Relaxed crystal structures

Sc2Zr2O7 (Cm), relaxed in r2SCAN:
{"group": "Cm", "cell": {"a": 11.952, "b": 3.449, "c": 6.398, "beta": 102.89}, "sites": [["Sc", "2a", 0.568, 0, 0.203], ["Sc", "2a", 0.0571, 0, 0.6565], ["Zr", "2a", 0.7952, 0, 0.9471], ["Zr", "2a", 0.3161, 0, 0.4798], ["O", "2a", 0.886, 0, 0.691], ["O", "2a", 0.7828, 0, 0.2793], ["O", "2a", 0.6144, 0, 0.9075], ["O", "2a", 0.4926, 0, 0.4877], ["O", "2a", 0.3962, 0, 0.0629], ["O", "2a", 0.2332, 0, 0.7351], ["O", "2a", 0.1251, 0, 0.344]]}
